Relaxed structures from a DFT study of VF3 (R-3c)

They can include metastable forms and reference structures, such as a clean host or a free molecule. Learned potentials proposed many of the starting structures, and made any amorphous part.

A crystal (VF3, net moment 4 μB), relaxed in rev-vdW-DF2:
{"group": "R-3c", "cell": {"a": 5.037, "c": 13.543}, "sites": [["F", "18e", 0, 0.3801, 0.75], ["V", "6b", 0, 0, 0]]}

A crystal (VF3, net moment 4 μB), relaxed in rev-vdW-DF2:
{"group": "R-3c", "cell": {"a": 5.035, "c": 13.545}, "sites": [["F", "18e", 0, 0.3797, 0.75], ["V", "6b", 0, 0, 0]]}
